Relaxed crystal structures

Mn2NiPtSb2 (R3m), relaxed in r2SCAN:
{"group": "R3m", "cell": {"a": 4.27, "c": 21.103}, "sites": [["Mn", "3a", 0, 0, 0], ["Mn", "3a", 0, 0, 0.4919], ["Ni", "3a", 0, 0, 0.1198], ["Pt", "3a", 0, 0, 0.6207], ["Sb", "3a", 0, 0, 0.2395], ["Sb", "3a", 0, 0, 0.7492]]}

MnFe3Ni6 (P21/m), relaxed in r2SCAN:
{"group": "P2_1/m", "cell": {"a": 7.859, "b": 3.584, "c": 7.97, "beta": 90.73}, "sites": [["Mn", "2e", 0.055, 0.25, 0.3893], ["Fe", "2e", 0.25, 0.25, 0.0045], ["Fe", "2e", 0.4446, 0.25, 0.5989], ["Fe", "2e", 0.6523, 0.25, 0.2046], ["Ni", "2e", 0.1476, 0.25, 0.7029], ["Ni", "2e", 0.3548, 0.25, 0.2963], ["Ni", "2e", 0.5492, 0.25, 0.9008], ["Ni", "2e", 0.7488, 0.25, 0.5052], ["Ni", "2e", 0.8457, 0.25, 0.8046], ["Ni", "2e", 0.9491, 0.25, 0.0955]]}

PuNi2Ga (Pmma), relaxed in r2SCAN:
{"group": "Pmma", "cell": {"a": 5.01, "b": 3.938, "c": 6.574}, "sites": [["Pu", "2e", 0.25, 0, 0.3015], ["Ni", "2b", 0, 0.5, 0], ["Ni", "2e", 0.25, 0, 0.8786], ["Ga", "2f", 0.25, 0.5, 0.6701]]}

PuNi2Ga (P63/mmc), relaxed in r2SCAN:
{"group": "P6_3/mmc", "cell": {"a": 4.134, "c": 8.922}, "sites": [["Pu", "2c", "1/3", "2/3", 0.25], ["Ga", "2a", 0, 0, 0], ["Ni", "4f", "1/3", "2/3", 0.5603]]}

Ag3Ni3TeO8 (C2/m), relaxed in r2SCAN:
{"group": "C2/m", "cell": {"a": 10.351, "b": 6.025, "c": 7.282, "beta": 121.46}, "sites": [["Ag", "2a", 0, 0, 0], ["Ag", "4e", 0.25, 0.25, 0], ["Ni", "2c", 0, 0, 0.5], ["Ni", "4f", 0.25, 0.25, 0.5], ["Te", "2d", 0, 0.5, 0.5], ["O", "4i", 0.113, 0, 0.3423], ["O", "4i", 0.4035, 0, 0.6637], ["O", "8j", 0.1408, 0.2599, 0.6665]]}
